Relaxed structures: Pm-3m FeCo(110) on Pnma CaSnO3(001)

4 cells of FeCo(110) on 1 of CaSnO3(001), with [001] along [100]; the film is strained by +0.5% and −1.4% in the plane and +0.5% along its normal. The learned potential PET-MAD placed the film on the substrate, for up to three pairs of terminations. DFT then relaxed up to 6 Å on each side of the interface, with the rest of the substrate held and the rest of the film rigid, and the same atoms of each slab alone.

The interface (14 Ca, 24 Co, 24 Fe, 42 O and 14 Sn atoms), relaxed in r2SCAN+rVV10:
118
Lattice="5.6828 0 0 0 7.8854 0 0 0 43.2" pbc="T T F"
O 1.856 0.077 6.612
O 1.857 3.865 6.613
O 5.346 5.914 6.826
Ca 2.968 5.916 7.092
Ca 2.935 1.973 7.362
O 5.314 1.972 7.623
Sn 0.146 4.022 7.556
Sn 0.145 7.806 7.554
O 3.999 4.301 8.54
O 4.001 7.527 8.54
O 1.009 4.285 9.351
O 1.01 7.541 9.35
O 2.567 1.97 9.633
Sn 2.828 3.944 10.226
Ca 5.336 5.914 10.239
Sn 2.829 7.883 10.225
Ca 0.265 1.972 10.321
O 3.052 5.915 10.8
O 4.504 0.44 11.352
O 4.503 3.503 11.353
O 1.7 0.425 11.92
O 1.7 3.517 11.92
O 0.218 5.914 12.437
Ca 3.147 1.971 12.929
Sn 0 0 13.007
Sn 0 3.943 13.007
Ca 2.535 5.914 13.084
O 5.465 1.971 13.576
O 3.982 4.368 14.093
O 3.982 7.46 14.093
O 1.141 4.368 14.675
O 1.141 7.46 14.675
O 2.624 1.971 15.192
Ca 5.377 5.914 15.684
Sn 2.841 0 15.762
Ca 0.306 1.971 15.839
Sn 2.841 3.943 15.762
O 3.059 5.914 16.331
O 4.542 0.425 16.848
O 4.542 3.517 16.848
O 1.7 0.425 17.43
O 1.7 3.517 17.43
O 0.218 5.914 17.947
Ca 3.147 1.971 18.439
Sn 0 0 18.517
Sn 0 3.943 18.517
Ca 2.535 5.914 18.594
O 5.465 1.971 19.086
O 3.982 4.368 19.603
O 3.982 7.46 19.603
O 1.133 4.363 20.171
O 1.148 7.445 20.155
O 2.648 1.973 20.695
Ca 5.362 5.921 21.105
Sn 2.811 0.004 21.265
Sn 2.818 3.93 21.25
Ca 0.238 2.006 21.414
O 3.069 5.917 21.761
O 4.45 0.411 22.482
O 4.439 3.583 22.512
O 1.567 0.546 22.825
O 1.61 3.492 22.872
O 0.383 5.941 23.23
Ca 3.096 1.902 23.86
Ca 2.698 5.678 23.938
Sn 0.045 4.059 24.119
Sn 0.072 7.802 24.075
O 5.343 2.007 24.722
O 3.025 7.598 25.221
O 2.985 3.756 25.271
Fe 4.397 2.942 26.5
Fe 1.597 6.917 26.535
Fe 4.404 6.889 26.51
Co 0.165 1 26.588
Fe 1.653 2.991 26.559
Co 0.17 4.96 26.63
Co 2.992 0.996 26.756
Co 3.015 4.956 26.808
Fe 1.57 0.991 28.582
Fe 4.451 0.99 28.58
Co 0.169 2.955 28.57
Co 3.015 2.955 28.606
Fe 1.569 4.936 28.612
Fe 4.457 4.93 28.607
Co 0.169 6.905 28.572
Co 3.013 6.899 28.608
Co 0.17 0.987 30.599
Co 3.013 0.988 30.592
Fe 1.591 2.962 30.59
Fe 4.436 2.961 30.589
Co 0.171 4.932 30.609
Co 3.013 4.93 30.602
Fe 1.592 6.908 30.59
Fe 4.434 6.907 30.589
Fe 1.592 0.99 32.59
Fe 4.433 0.99 32.59
Co 0.171 2.962 32.59
Co 3.013 2.962 32.59
Fe 1.592 4.933 32.59
Fe 4.433 4.933 32.59
Co 0.171 6.904 32.59
Co 3.013 6.904 32.59
Co 0.171 0.99 34.6
Co 3.013 0.99 34.6
Fe 1.592 2.962 34.6
Fe 4.433 2.962 34.6
Co 0.171 4.933 34.6
Co 3.013 4.933 34.6
Fe 1.592 6.904 34.6
Fe 4.433 6.904 34.6
Fe 1.592 0.99 36.61
Fe 4.433 0.99 36.61
Co 0.171 2.962 36.61
Co 3.013 2.962 36.61
Fe 1.592 4.933 36.61
Fe 4.433 4.933 36.61
Co 0.171 6.904 36.61
Co 3.013 6.904 36.61

The strained slab of Pm-3m FeCo(110) alone (24 Co and 24 Fe atoms), relaxed in r2SCAN+rVV10:
48
Lattice="5.6828 0 0 0 7.8854 0 0 0 24" pbc="T T F"
Fe 1.63 3.24 6.994
Fe 4.471 3.241 6.994
Fe 1.63 7.184 6.994
Fe 4.471 7.183 6.994
Co 0.209 1.27 7.1
Co 3.051 1.27 7.1
Co 0.21 5.212 7.1
Co 3.05 5.212 7.1
Fe 1.63 1.271 8.992
Fe 4.471 1.27 8.993
Co 0.209 3.241 9.016
Co 3.051 3.242 9.016
Fe 1.63 5.212 8.993
Fe 4.471 5.213 8.992
Co 0.21 7.184 9.016
Co 3.05 7.184 9.016
Co 0.21 1.269 11.014
Co 3.05 1.269 11.014
Fe 1.63 3.241 11.011
Fe 4.471 3.24 11.011
Co 0.209 5.212 11.014
Co 3.051 5.212 11.014
Fe 1.63 7.182 11.011
Fe 4.471 7.183 11.011
Fe 1.63 1.269 13.005
Fe 4.471 1.269 13.005
Co 0.209 3.241 13.005
Co 3.051 3.241 13.005
Fe 1.63 5.212 13.005
Fe 4.471 5.212 13.005
Co 0.209 7.183 13.005
Co 3.051 7.183 13.005
Co 0.209 1.269 15.015
Co 3.051 1.269 15.015
Fe 1.63 3.241 15.015
Fe 4.471 3.241 15.015
Co 0.209 5.212 15.015
Co 3.051 5.212 15.015
Fe 1.63 7.183 15.015
Fe 4.471 7.183 15.015
Fe 1.63 1.269 17.025
Fe 4.471 1.269 17.025
Co 0.209 3.241 17.025
Co 3.051 3.241 17.025
Fe 1.63 5.212 17.025
Fe 4.471 5.212 17.025
Co 0.209 7.183 17.025
Co 3.051 7.183 17.025
